Relaxed point defects in CuLiGe4Al2N8 (P1)

Each is one defect in a periodic cell, named by the atoms that it adds and removes. Nearby atoms may have rearranged, and its site needn't be the most stable one. Unless it was free, the lattice is the bulk crystal's, which may come from another functional.

Al in place of one N atom (Al9Cu4Ge16Li4N31, charge -3, atomic moments summing to 0.5 μB), loosely relaxed in r2SCAN:
64
Lattice="-6.2967 5.3828 -5.1048 -6.3012 -5.388 5.1049 -6.2968 5.3932 5.1159" pbc="T T T"
N -4.836 3.505 -3.309
Ge -6.364 4.42 -2.711
N -7.975 1.795 -1.026
N -9.53 4.667 -0.954
N -4.651 1.82 -0.787
N -10.903 1.928 -0.781
N -6.389 4.253 -0.842
N -10.899 7.302 -0.759
Al -11.023 3.733 -0.264
Ge -8.058 3.509 -0.248
Ge -3.175 0.96 -0.065
Al -4.845 3.555 -0.089
Ge -9.437 6.308 -0.137
Ge -9.337 0.958 0.038
Cu -6.442 0.962 -0.024
Cu -12.482 6.245 -0.046
Al -10.955 9.037 -0.035
Cu -12.499 1.001 0.05
N -10.877 4.08 1.559
N -7.781 -1.813 1.733
Al -9.478 2.92 1.731
N -9.423 6.559 1.734
N -14.101 8.918 1.664
N -3.116 1.204 1.764
N -13.946 3.548 1.79
N -4.967 3.539 1.786
N -12.63 0.829 2.025
N -6.201 0.853 1.998
N -12.586 6.258 1.97
Li -3.149 -0.848 2.192
Al -14.194 7.168 2.29
Ge -6.296 -0.956 2.402
Ge -12.451 4.463 2.409
Ge -11.05 7.188 2.446
Li -9.495 -1.012 2.542
Al -14.09 1.814 2.482
Ge -4.688 1.844 2.496
Ge -10.7 1.143 2.619
Ge -6.356 4.458 2.611
N -7.949 3.502 2.732
Li -9.45 4.936 2.743
Al -7.765 1.57 2.773
N -8.004 -3.549 4.298
N -6.388 -1.057 4.255
N -14.271 1.877 4.335
N -12.562 4.305 4.287
N -11.009 1.741 4.534
N -6.211 4.411 4.466
N -15.722 4.514 4.451
N -7.99 1.666 4.619
N -9.495 -1.001 4.656
N -9.535 4.558 4.663
Ge -7.884 3.566 4.854
Ge -7.879 -1.836 5.046
Al -11.049 3.508 5.027
Ge -14.179 3.628 4.965
Cu -12.695 0.715 5.121
Ge -9.55 0.807 5.122
N -11.146 3.501 6.889
N -9.511 0.957 6.96
N -12.637 0.845 7.15
Li -9.441 -0.936 7.532
Al -14.16 1.853 7.54
Ge -11.028 1.774 7.618

Al in place of one Li atom (Al9Cu4Ge16Li3N32, charge +2), relaxed in r2SCAN:
64
Lattice="-6.2967 5.3828 -5.1048 -6.3012 -5.388 5.1049 -6.2968 5.3932 5.1159" pbc="T T T"
N -4.81 3.526 -3.322
N -7.791 3.568 -3.328
Ge -6.292 4.452 -2.658
N -10.918 1.847 -0.763
N -4.626 1.847 -0.762
N -7.99 1.857 -0.766
N -6.317 4.313 -0.787
N -10.914 7.231 -0.755
N -9.457 4.516 -0.556
Ge -9.455 0.914 -0.087
Ge -3.153 0.949 -0.081
Al -11.041 3.587 -0.109
Ge -7.886 3.591 -0.115
Al -4.732 3.6 -0.083
Ge -9.445 6.308 -0.111
Al -11.014 8.985 -0.084
Cu -6.308 0.869 -0.015
N -7.794 -1.845 1.777
N -4.817 -1.836 1.781
N -3.153 1.042 1.778
N -9.448 1.068 1.782
N -14.041 3.533 1.779
N -4.864 3.521 1.787
N -11.03 3.601 1.841
N -7.873 3.621 1.831
N -9.458 6.319 1.835
N -12.576 0.875 2.003
N -6.298 0.871 2.005
N -12.594 6.266 2.005
Li -9.45 -0.893 2.438
Ge -6.309 -0.939 2.447
Li -3.16 -0.892 2.449
Al -9.454 4.496 2.431
Al -14.165 1.796 2.463
Ge -11.008 1.768 2.496
Al -7.868 1.779 2.473
Ge -4.725 1.792 2.476
Ge -12.626 4.474 2.476
Ge -6.275 4.474 2.481
Al -14.18 7.202 2.469
Ge -11.049 7.209 2.499
N -7.995 -3.529 4.33
N -6.318 -1.075 4.316
N -14.29 1.859 4.346
N -7.997 1.86 4.338
N -12.615 4.316 4.327
N -6.309 4.32 4.335
N -10.911 1.849 4.35
N -9.447 4.537 4.379
N -9.457 -0.866 4.53
N -15.751 4.528 4.514
Ge -7.891 -1.786 5.018
Ge -9.45 0.914 5.042
Ge -14.196 3.607 5.027
Al -11.054 3.582 5.034
Ge -7.856 3.576 5.037
Cu -6.309 -4.506 5.087
Cu -12.606 0.866 5.093
Cu -6.302 0.863 5.086
N -9.453 1.062 6.903
N -12.586 0.876 7.116
Li -9.455 -0.9 7.527
Al -14.147 1.823 7.581
Ge -11.011 1.818 7.586

Al in place of one Cu atom (Al9Cu3Ge16Li4N32, charge +2), relaxed in r2SCAN:
64
Lattice="-6.2967 5.3828 -5.1048 -6.3012 -5.388 5.1049 -6.2968 5.3932 5.1159" pbc="T T T"
N -4.823 3.539 -3.322
N -7.789 3.553 -3.319
Ge -6.301 4.429 -2.66
N -8.025 1.878 -0.778
N -4.586 1.866 -0.777
N -6.309 4.332 -0.8
N -10.926 7.236 -0.769
N -11.014 1.774 -0.717
N -9.45 4.518 -0.587
Ge -9.419 0.9 -0.066
Ge -3.184 0.901 -0.07
Al -11.014 3.623 -0.077
Ge -7.884 3.61 -0.077
Al -4.726 3.604 -0.082
Ge -9.455 6.307 -0.08
Al -11.002 8.959 -0.074
Cu -6.304 0.873 -0.031
N -4.821 -1.853 1.795
N -7.785 -1.84 1.79
N -12.588 0.857 1.806
N -9.449 1.054 1.789
N -3.155 1.059 1.784
N -14.069 3.547 1.794
N -11.132 3.537 1.787
N -4.826 3.545 1.804
N -7.776 3.56 1.799
N -9.454 6.448 1.79
N -6.292 0.865 1.998
N -12.592 6.261 2.016
Li -9.451 -0.899 2.429
Li -3.159 -0.892 2.436
Li -9.455 4.497 2.433
Ge -6.297 4.455 2.444
Ge -6.305 -0.937 2.45
Al -14.189 1.812 2.467
Ge -10.997 1.819 2.467
Al -7.865 1.804 2.456
Ge -4.726 1.798 2.468
Ge -12.598 4.459 2.472
Al -14.172 7.194 2.466
Ge -11.019 7.194 2.472
N -6.31 -1.092 4.318
N -14.285 1.847 4.332
N -10.927 1.827 4.327
N -7.978 1.872 4.334
N -12.612 4.313 4.334
N -7.892 -3.599 4.393
N -6.316 4.462 4.39
N -9.441 -0.874 4.516
N -15.75 4.521 4.526
N -9.455 4.52 4.523
Al -6.306 -4.485 4.961
Ge -7.885 -1.758 5.044
Ge -9.443 0.918 5.02
Ge -14.182 3.59 5.033
Al -11.035 3.585 5.026
Ge -7.915 3.584 5.046
Cu -12.608 0.876 5.094
Cu -6.302 0.861 5.093
N -9.457 1.06 6.894
N -12.596 0.878 7.159
Li -9.45 -0.894 7.544
Al -14.188 1.815 7.554
Ge -11.014 1.812 7.56

Ge in place of one N atom (Al8Cu4Ge17Li4N31, charge +1), loosely relaxed in r2SCAN:
64
Lattice="-6.2967 5.3828 -5.1048 -6.3012 -5.388 5.1049 -6.2968 5.3932 5.1159" pbc="T T T"
N -7.745 3.52 -3.257
N -4.806 3.553 -3.28
Ge -6.286 4.455 -2.611
N -10.906 1.826 -0.746
N -7.96 1.824 -0.735
N -4.653 1.989 -0.72
N -6.323 4.377 -0.741
N -10.918 7.245 -0.725
N -9.448 4.498 -0.462
Al -11.067 3.557 -0.106
Ge -7.84 3.559 -0.063
Ge -9.452 6.324 -0.067
Cu -6.205 0.838 -0.031
Ge -9.441 0.923 -0.049
Ge -3.152 1.097 -0.014
Al -4.727 3.693 -0.037
Al -10.996 8.984 -0.028
Cu -12.542 6.227 0.054
Li -9.493 4.468 1.695
N -4.839 -1.87 1.811
N -7.788 -1.82 1.804
N -9.438 1.061 1.812
N -11.192 3.48 1.753
N -7.757 3.54 1.823
N -14.09 3.583 1.817
N -4.822 3.575 1.827
N -9.44 6.466 1.827
N -3.154 1.101 1.86
N -12.606 0.862 2.019
N -6.271 0.883 2.007
N -12.552 6.251 2.065
Li -3.143 -0.891 2.432
Li -9.449 -0.883 2.486
Ge -6.312 -0.909 2.473
Al -14.166 1.835 2.488
Ge -11.025 1.773 2.465
Al -7.855 1.79 2.503
Ge -4.724 1.844 2.509
Ge -12.601 4.445 2.488
Ge -6.289 4.462 2.515
Al -14.149 7.17 2.51
Ge -11.004 7.226 2.545
Ge -9.574 4.479 4.096
N -6.296 -1.033 4.327
N -10.958 1.717 4.344
N -12.745 4.307 4.349
N -7.956 -3.423 4.375
N -7.891 1.753 4.381
N -14.291 1.865 4.369
N -6.222 4.329 4.371
N -15.787 4.548 4.541
N -9.442 -0.831 4.55
Cu -6.335 -4.493 5.1
Ge -7.874 -1.714 5.059
Cu -12.64 0.89 5.137
Ge -9.41 0.934 5.057
Al -11.403 3.333 5.107
Ge -7.739 3.516 5.083
Ge -14.29 3.604 5.063
N -9.44 1.071 6.921
N -12.599 0.879 7.157
Li -9.457 -0.876 7.568
Al -14.165 1.84 7.627
Ge -11.004 1.781 7.626

Ge in place of one N atom (Al8Cu4Ge17Li4N31, charge +3), loosely relaxed in r2SCAN:
64
Lattice="-6.2967 5.3828 -5.1048 -6.3012 -5.388 5.1049 -6.2968 5.3932 5.1159" pbc="T T T"
N -7.819 3.556 -3.311
N -4.837 3.56 -3.314
Ge -6.338 4.404 -2.647
N -10.986 1.816 -0.873
N -7.884 1.87 -0.934
N -4.632 1.863 -0.769
N -6.306 4.349 -0.778
N -10.895 7.264 -0.775
N -9.459 4.504 -0.525
Ge -9.404 1.004 -0.33
Ge -7.867 3.565 -0.177
Ge -3.15 0.963 -0.114
Al -11.058 3.541 -0.147
Al -4.736 3.599 -0.092
Ge -9.444 6.313 -0.061
Al -11.02 9.012 -0.067
Cu -6.339 0.887 -0.025
Cu -12.528 6.286 -0.038
N -3.118 1.058 1.75
Ge -9.454 2.129 1.741
N -7.78 -1.786 1.789
N -4.799 -1.816 1.826
N -11.075 3.365 1.796
N -7.841 3.387 1.782
N -4.878 3.55 1.787
N -14.025 3.567 1.785
N -9.445 6.483 1.794
N -12.703 0.806 1.952
N -6.156 0.835 1.969
N -12.524 6.236 1.957
Al -14.135 7.171 2.344
Li -9.465 -0.97 2.472
Ge -6.278 -0.947 2.478
Li -3.155 -0.881 2.476
Al -14.214 1.833 2.455
Ge -4.607 1.819 2.463
Ge -12.574 4.467 2.475
Ge -6.298 4.508 2.475
Li -9.457 4.637 2.483
Ge -11.005 7.217 2.484
Ge -11.365 1.687 2.864
Al -7.278 1.909 2.87
N -7.982 -3.501 4.33
N -6.324 -1.036 4.34
N -14.323 1.903 4.322
N -12.6 4.329 4.323
N -6.345 4.268 4.31
N -9.464 -0.851 4.514
N -8.017 1.882 4.503
N -9.472 4.567 4.5
N -11.002 1.882 4.632
N -15.749 4.571 4.561
Ge -7.89 -1.771 5.024
Ge -14.185 3.633 5.04
Cu -6.317 -4.501 5.067
Cu -12.752 0.861 5.086
Ge -9.481 0.899 5.092
Al -11.028 3.693 5.099
Ge -7.943 3.682 5.082
N -9.461 1.016 6.933
N -12.649 0.878 7.088
Li -9.45 -0.898 7.547
Ge -11.043 1.814 7.502
Al -14.185 1.857 7.575

Ge in place of one N atom (Al8Cu4Ge17Li4N31, charge +5), loosely relaxed in r2SCAN:
64
Lattice="-6.2967 5.3828 -5.1048 -6.3012 -5.388 5.1049 -6.2968 5.3932 5.1159" pbc="T T T"
N -7.732 3.577 -3.342
N -4.709 3.689 -3.265
Ge -6.341 4.52 -2.626
N -10.946 1.892 -0.789
N -7.942 1.905 -0.778
N -4.585 1.929 -0.81
N -6.348 4.392 -0.776
N -10.91 7.286 -0.763
N -9.454 4.572 -0.594
Ge -9.438 0.952 -0.418
Ge -3.151 0.937 -0.063
Al -11 3.647 -0.084
Ge -7.914 3.663 -0.084
Ge -9.455 6.349 -0.086
Al -11.061 9.016 -0.106
Cu -6.263 0.933 -0.049
Al -4.829 3.638 -0.047
N -4.88 -1.816 1.766
N -7.897 -1.709 1.83
N -3.149 1.084 1.783
N -14.093 3.613 1.789
N -11.114 3.563 1.793
N -7.797 3.579 1.779
N -4.818 3.589 1.795
N -9.449 6.519 1.79
N -12.643 0.912 1.955
N -6.247 0.904 1.972
N -12.604 6.282 1.962
Ge -9.452 -0.506 2.271
Li -3.155 -0.864 2.421
Li -9.451 4.524 2.445
Ge -11.065 7.145 2.441
Al -14.157 7.241 2.422
Ge -6.269 -0.869 2.485
Al -14.214 1.862 2.461
Ge -11.183 1.887 2.549
Ge -4.677 1.854 2.474
Ge -12.604 4.487 2.466
Ge -6.295 4.485 2.463
Al -7.648 1.931 2.553
Li -9.446 -2.474 3.465
N -8.016 -3.455 4.29
N -6.28 -0.998 4.333
N -14.287 1.905 4.343
N -8.005 1.905 4.345
N -12.619 4.385 4.328
N -6.327 4.371 4.323
N -9.455 -0.796 4.366
N -10.958 1.886 4.38
N -9.456 4.571 4.516
N -15.758 4.549 4.571
Ge -9.457 0.992 5.035
Ge -14.163 3.627 4.994
Al -11.028 3.682 5.024
Ge -7.902 3.67 5.024
Cu -6.319 -4.47 5.062
Ge -7.784 -1.753 5.058
Cu -12.61 0.951 5.073
Cu -6.297 0.962 5.058
N -9.454 1.089 6.891
N -12.561 0.888 7.072
Li -9.467 -0.861 7.507
Al -14.105 1.761 7.527
Ge -11.03 1.857 7.536

Ge in place of one N atom (Al8Cu4Ge17Li4N31, charge -1), loosely relaxed in r2SCAN:
64
Lattice="-6.2967 5.3828 -5.1048 -6.3012 -5.388 5.1049 -6.2968 5.3932 5.1159" pbc="T T T"
N -4.803 3.538 -3.292
N -7.728 3.481 -3.247
Ge -6.281 4.437 -2.63
N -7.991 1.791 -0.763
N -6.315 4.337 -0.77
N -10.921 7.216 -0.759
N -10.915 1.782 -0.741
N -4.647 1.959 -0.732
N -9.446 4.476 -0.495
Al -11.057 3.529 -0.116
Ge -7.835 3.526 -0.108
Ge -9.45 6.309 -0.115
Cu -6.249 0.836 -0.019
Ge -9.448 0.883 -0.047
Ge -3.154 1.025 -0.028
Al -4.73 3.659 -0.047
Al -10.983 8.942 -0.039
Cu -12.54 6.217 0.057
N -11.196 3.447 1.727
N -7.716 3.463 1.738
N -9.447 6.531 1.725
N -7.793 -1.85 1.815
N -9.448 1.025 1.818
N -14.082 3.579 1.829
N -4.82 3.561 1.819
Li -9.443 4.482 1.754
N -4.861 -1.916 1.861
N -3.154 1.098 1.854
N -12.606 0.846 2.011
N -6.28 0.846 2.008
N -12.548 6.224 2.067
Li -3.148 -0.922 2.37
Li -9.449 -0.916 2.481
Ge -6.317 -0.949 2.483
Al -14.161 1.821 2.466
Ge -11.029 1.762 2.488
Al -7.861 1.767 2.495
Ge -4.733 1.822 2.485
Ge -12.571 4.42 2.508
Ge -6.323 4.417 2.513
Al -14.15 7.134 2.494
Ge -10.992 7.2 2.527
Ge -9.494 4.49 4.016
N -6.293 -1.061 4.334
N -14.285 1.841 4.334
N -7.972 -3.42 4.382
N -10.984 1.71 4.362
N -7.905 1.732 4.374
N -12.692 4.267 4.368
N -6.212 4.269 4.365
N -9.447 -0.849 4.55
N -15.757 4.503 4.55
Ge -9.434 0.926 5.041
Cu -6.372 -4.553 5.082
Ge -7.874 -1.725 5.068
Al -11.206 3.432 5.113
Ge -7.79 3.517 5.084
Ge -14.236 3.561 5.068
Cu -12.663 0.852 5.156
N -9.453 1.045 6.913
N -12.622 0.836 7.166
Li -9.456 -0.901 7.574
Ge -11.03 1.74 7.628
Al -14.192 1.794 7.635

Ge in place of one N atom (Al8Cu4Ge17Li4N31, charge -3), loosely relaxed in r2SCAN:
64
Lattice="-6.2967 5.3828 -5.1048 -6.3012 -5.388 5.1049 -6.2968 5.3932 5.1159" pbc="T T T"
N -4.891 3.548 -3.281
Ge -6.404 4.434 -2.498
N -7.953 1.767 -0.913
N -9.76 4.657 -0.775
N -10.846 1.837 -0.724
N -4.599 1.817 -0.726
N -5.793 4.581 -0.718
N -10.948 7.306 -0.728
Ge -7.789 3.793 -0.593
Ge -9.354 0.914 -0.078
Ge -3.129 0.886 -0.052
Ge -9.538 6.291 -0.058
Cu -12.541 0.857 0.007
Cu -6.375 0.922 0.017
Al -11.007 3.583 -0.039
Al -4.558 3.559 -0.011
Cu -12.566 6.21 -0.005
Al -11.035 9.016 -0.013
N -14.064 8.861 1.599
Ge -8.095 3.726 1.693
N -7.734 -1.874 1.832
N -4.748 -1.868 1.781
N -9.484 0.888 1.802
N -3.127 1.053 1.801
N -14.08 3.509 1.836
N -11.178 3.481 1.82
N -4.664 3.518 1.849
N -9.48 6.541 1.805
N -6.207 0.768 2.025
N -12.613 0.853 2.017
N -12.537 6.203 2.013
Li -3.087 -0.897 2.377
Al -14.137 7.167 2.36
Li -9.478 -0.997 2.474
Ge -6.218 -1.017 2.5
Al -7.848 1.582 2.478
Ge -11.013 1.734 2.481
Al -14.163 1.761 2.518
Ge -4.691 1.792 2.524
Ge -12.615 4.412 2.505
Ge -6.169 4.497 2.451
Ge -11.034 7.248 2.515
Li -9.836 4.736 2.613
N -7.972 -3.59 4.344
N -7.958 1.712 4.333
N -10.851 1.859 4.336
N -6.255 4.359 4.338
N -6.291 -1.141 4.352
N -14.33 1.839 4.383
N -12.603 4.275 4.369
N -9.315 -0.934 4.524
N -9.481 4.52 4.544
N -15.731 4.493 4.57
Ge -7.857 3.537 4.871
Ge -9.452 0.842 5.021
Al -11.005 3.563 5.043
Ge -7.821 -1.865 5.062
Cu -12.649 0.939 5.125
Ge -14.185 3.566 5.084
N -9.427 0.983 6.881
N -12.458 0.956 7.167
Li -9.392 -0.912 7.615
Al -14.123 1.735 7.579
Ge -10.909 1.825 7.624

Ge in place of one Li atom (Al8Cu4Ge17Li3N32, charge +3), loosely relaxed in r2SCAN:
64
Lattice="-6.2967 5.3828 -5.1048 -6.3012 -5.388 5.1049 -6.2968 5.3932 5.1159" pbc="T T T"
N -4.804 3.523 -3.321
N -7.792 3.57 -3.325
Ge -6.288 4.454 -2.662
N -10.92 1.846 -0.764
N -4.633 1.847 -0.758
N -7.99 1.855 -0.765
N -6.319 4.319 -0.79
N -10.916 7.231 -0.755
N -9.459 4.517 -0.555
Ge -9.458 0.912 -0.091
Ge -3.152 0.974 -0.076
Al -11.043 3.587 -0.135
Ge -7.889 3.591 -0.148
Al -4.736 3.606 -0.084
Ge -9.443 6.309 -0.142
Al -11.005 8.985 -0.083
Cu -6.315 0.877 -0.01
N -7.797 -1.846 1.775
N -4.816 -1.834 1.784
N -3.154 1.043 1.776
N -9.445 1.069 1.779
N -14.027 3.53 1.774
N -4.881 3.516 1.784
N -11.022 3.61 1.842
N -7.881 3.627 1.833
N -9.456 6.305 1.838
N -12.571 0.876 1.999
N -6.298 0.87 2.003
N -12.598 6.27 1.999
Li -9.447 -0.898 2.442
Ge -6.311 -0.939 2.445
Li -3.162 -0.89 2.44
Ge -9.454 4.496 2.444
Ge -11.001 1.739 2.507
Al -14.16 1.796 2.461
Al -7.868 1.754 2.481
Ge -4.73 1.789 2.476
Ge -12.648 4.491 2.49
Ge -6.254 4.492 2.497
Al -14.186 7.202 2.469
Ge -11.071 7.219 2.511
N -7.992 -3.527 4.33
N -6.319 -1.07 4.313
N -14.284 1.858 4.345
N -7.999 1.854 4.338
N -12.618 4.32 4.332
N -6.304 4.326 4.342
N -10.909 1.846 4.352
N -9.449 4.534 4.377
N -9.459 -0.867 4.533
N -15.751 4.529 4.509
Ge -7.889 -1.779 5.014
Ge -9.451 0.909 5.05
Ge -14.202 3.607 5.027
Al -11.078 3.566 5.045
Ge -7.826 3.552 5.047
Cu -6.307 -4.495 5.089
Cu -12.609 0.865 5.094
Cu -6.298 0.86 5.083
N -9.452 1.058 6.906
N -12.582 0.879 7.113
Li -9.455 -0.907 7.523
Al -14.126 1.833 7.588
Ge -11.004 1.818 7.587

Ge in place of one Li atom (Al8Cu4Ge17Li3N32, charge +1), loosely relaxed in r2SCAN:
64
Lattice="-6.2967 5.3828 -5.1048 -6.3012 -5.388 5.1049 -6.2968 5.3932 5.1159" pbc="T T T"
N -7.802 3.517 -3.277
N -4.884 3.601 -3.305
Ge -6.348 4.458 -2.626
N -10.912 1.822 -0.754
N -4.607 1.835 -0.795
N -6.335 4.312 -0.761
N -10.937 7.251 -0.824
N -7.997 1.84 -0.75
N -9.463 4.538 -0.514
Ge -9.442 6.382 -0.169
Ge -9.453 0.892 -0.065
Ge -3.15 0.915 -0.087
Al -11.038 3.566 -0.105
Ge -7.898 3.578 -0.094
Al -4.735 3.589 -0.105
Al -11.012 8.973 -0.058
Cu -6.28 0.861 -0.043
Cu -12.555 6.246 -0.011
N -9.429 6.927 1.571
N -4.801 -1.871 1.821
N -7.725 -1.765 1.782
N -9.452 1.031 1.801
N -3.158 1.069 1.767
N -11.123 3.459 1.808
N -7.816 3.519 1.827
N -14.064 3.562 1.76
N -4.858 3.556 1.763
N -12.615 0.858 1.992
N -6.281 0.879 1.983
N -12.568 6.249 2.008
Li -9.451 -0.926 2.413
Li -3.158 -0.894 2.444
Al -14.168 1.824 2.421
Ge -4.732 1.827 2.436
Ge -11.022 7.259 2.448
Ge -6.257 -0.913 2.461
Ge -11.032 1.705 2.505
Al -7.868 1.733 2.493
Ge -12.614 4.451 2.474
Ge -6.291 4.462 2.49
Ge -9.497 4.562 2.476
Al -14.17 7.162 2.493
N -7.998 -3.543 4.307
N -6.307 -1.079 4.324
N -14.255 1.879 4.273
N -12.592 4.301 4.329
N -6.318 4.301 4.345
N -10.916 1.811 4.361
N -7.988 1.822 4.357
N -9.458 -0.881 4.508
N -15.746 4.511 4.526
N -9.439 4.445 4.618
Ge -7.891 -1.795 5
Ge -14.182 3.593 5.038
Cu -6.321 -4.52 5.077
Cu -12.637 0.877 5.108
Ge -9.449 0.889 5.05
Al -11.057 3.534 5.078
Ge -7.841 3.528 5.09
N -9.45 1.029 6.914
N -12.604 0.869 7.125
Li -9.459 -0.91 7.543
Al -14.144 1.893 7.545
Ge -11.011 1.783 7.603

Ge in place of one Cu atom (Al8Cu3Ge17Li4N32, charge +3), loosely relaxed in r2SCAN:
64
Lattice="-6.2967 5.3828 -5.1048 -6.3012 -5.388 5.1049 -6.2968 5.3932 5.1159" pbc="T T T"
N -4.82 3.539 -3.321
N -7.795 3.552 -3.316
Ge -6.302 4.402 -2.652
N -8.039 1.883 -0.78
N -4.573 1.869 -0.781
N -6.309 4.327 -0.799
N -10.933 7.237 -0.769
N -11.024 1.765 -0.716
N -9.452 4.517 -0.59
Ge -9.398 0.883 -0.052
Ge -3.208 0.882 -0.054
Al -11.015 3.647 -0.068
Ge -7.89 3.612 -0.077
Al -4.719 3.603 -0.083
Ge -9.461 6.305 -0.082
Al -10.982 8.951 -0.065
Cu -6.302 0.873 -0.033
N -4.82 -1.852 1.796
N -7.786 -1.838 1.79
N -12.591 0.857 1.804
N -9.445 1.051 1.795
N -3.159 1.056 1.789
N -14.067 3.548 1.797
N -11.133 3.541 1.788
N -4.821 3.545 1.804
N -7.778 3.561 1.8
N -9.456 6.446 1.787
N -6.292 0.864 1.993
N -12.592 6.262 2.019
Li -9.449 -0.902 2.434
Ge -6.306 -0.936 2.447
Li -3.162 -0.892 2.445
Li -9.453 4.503 2.432
Ge -6.295 4.458 2.41
Al -14.213 1.827 2.478
Ge -10.97 1.839 2.476
Al -7.857 1.805 2.457
Ge -4.732 1.798 2.47
Ge -12.598 4.464 2.48
Al -14.176 7.189 2.467
Ge -11.018 7.189 2.47
N -6.307 -1.093 4.315
N -14.289 1.846 4.336
N -10.923 1.826 4.328
N -7.97 1.875 4.335
N -12.612 4.316 4.338
N -7.884 -3.609 4.393
N -6.315 4.476 4.392
N -9.435 -0.876 4.512
N -15.747 4.519 4.525
N -9.458 4.515 4.518
Ge -6.308 -4.486 4.971
Ge -9.436 0.916 5.017
Ge -14.177 3.589 5.035
Al -11.04 3.585 5.027
Ge -7.876 -1.727 5.057
Cu -12.607 0.878 5.065
Cu -6.301 0.86 5.097
Ge -7.937 3.576 5.057
N -9.458 1.056 6.891
N -12.599 0.879 7.15
Li -9.451 -0.892 7.547
Al -14.19 1.814 7.526
Ge -11.019 1.809 7.525

Ge in place of one Cu atom (Al8Cu3Ge17Li4N32, charge +1), loosely relaxed in r2SCAN:
64
Lattice="-6.2967 5.3828 -5.1048 -6.3012 -5.388 5.1049 -6.2968 5.3932 5.1159" pbc="T T T"
N -4.826 3.55 -3.337
N -7.773 3.561 -3.344
Ge -6.299 4.456 -2.654
N -8.003 1.847 -0.796
N -4.613 1.838 -0.789
N -6.312 4.315 -0.794
N -10.874 7.163 -0.761
N -10.92 1.896 -0.739
N -9.431 4.522 -0.611
Ge -9.429 0.917 -0.064
Ge -3.174 0.92 -0.071
Ge -7.89 3.579 -0.108
Al -4.726 3.577 -0.112
Al -11.006 3.671 -0.065
Ge -9.407 6.29 -0.07
Al -11.005 8.896 -0.099
Cu -6.302 0.878 -0.014
N -7.802 3.541 1.742
N -4.793 3.525 1.745
N -7.782 -1.815 1.79
N -4.827 -1.832 1.797
N -9.461 1.071 1.796
N -3.136 1.069 1.787
N -14.082 3.582 1.801
N -11.121 3.571 1.801
N -9.446 6.452 1.796
N -6.289 0.879 2.009
N -12.591 6.272 2.003
N -12.585 0.931 2.062
Li -9.46 -0.882 2.422
Li -3.145 -0.881 2.418
Ge -6.295 4.387 2.391
Li -9.436 4.511 2.437
Al -14.171 7.201 2.45
Ge -6.304 -0.92 2.462
Al -7.865 1.812 2.479
Ge -4.715 1.806 2.481
Al -14.193 1.853 2.506
Ge -10.991 1.858 2.516
Ge -12.6 4.477 2.474
Ge -11.02 7.2 2.461
N -6.297 3.91 4.154
N -8.006 -3.461 4.348
N -6.315 -1.079 4.324
N -12.611 4.333 4.335
N -8.038 1.795 4.351
N -14.272 1.882 4.369
N -10.936 1.878 4.376
N -9.477 -0.857 4.499
N -15.769 4.53 4.532
N -9.429 4.532 4.523
Ge -6.325 -4.548 4.974
Ge -7.911 -1.706 5.047
Ge -9.498 0.911 5.043
Ge -7.892 3.528 5.004
Ge -14.185 3.624 5.043
Al -11.026 3.628 5.039
Cu -12.603 0.865 5.109
Cu -6.303 0.859 5.083
N -9.468 1.064 6.91
N -12.598 0.86 7.203
Li -9.469 -0.88 7.55
Al -14.188 1.838 7.555
Ge -11.017 1.832 7.574

Ge in place of one Al atom (Al7Cu4Ge17Li4N32, charge -1), loosely relaxed in r2SCAN:
64
Lattice="-6.2967 5.3828 -5.1048 -6.3012 -5.388 5.1049 -6.2968 5.3932 5.1159" pbc="T T T"
N -7.798 3.586 -3.259
N -4.835 3.551 -3.295
Ge -6.311 4.463 -2.604
N -8.05 1.837 -0.779
N -10.971 1.86 -0.788
N -4.598 1.876 -0.762
N -6.326 4.289 -0.737
N -10.886 7.236 -0.742
N -9.438 4.51 -0.541
Ge -9.534 0.91 -0.098
Cu -6.385 0.945 -0.073
Ge -3.138 0.952 -0.061
Al -11.034 3.596 -0.077
Al -4.727 3.603 -0.053
Ge -9.428 6.301 -0.051
Al -11.03 8.98 -0.051
Ge -7.893 3.537 -0.026
N -9.676 1.018 1.727
N -7.762 -1.853 1.781
N -4.848 -1.887 1.798
N -5.852 0.784 1.789
N -3.014 1.076 1.793
N -14.074 3.588 1.791
N -11.142 3.58 1.799
N -4.796 3.557 1.822
N -9.45 6.439 1.814
N -7.783 3.396 1.851
N -12.632 0.868 2.027
N -12.595 6.298 2.024
Li -9.439 -0.866 2.441
Ge -6.304 -0.877 2.452
Li -3.176 -0.878 2.456
Ge -7.832 1.419 2.522
Al -14.127 1.85 2.491
Ge -11.092 1.84 2.48
Ge -4.564 1.823 2.486
Li -9.44 4.442 2.462
Ge -6.322 4.375 2.496
Ge -12.606 4.496 2.465
Al -14.199 7.213 2.464
Ge -11.01 7.213 2.498
N -7.992 -3.496 4.329
N -6.303 -1.052 4.328
N -12.621 4.315 4.32
N -14.286 1.872 4.359
N -10.936 1.874 4.352
N -6.321 4.306 4.364
N -9.469 -0.844 4.539
N -8.008 1.911 4.485
N -15.766 4.513 4.518
N -9.469 4.563 4.549
Ge -7.888 -1.756 5.021
Ge -14.191 3.615 5.043
Cu -6.341 -4.51 5.096
Cu -12.604 0.858 5.109
Ge -9.482 0.942 5.058
Cu -6.306 0.89 5.073
Al -11.042 3.619 5.053
Ge -7.913 3.649 5.095
N -9.48 1.047 6.924
N -12.631 0.805 7.134
Li -9.451 -0.873 7.554
Al -14.168 1.806 7.579
Ge -11.066 1.786 7.578
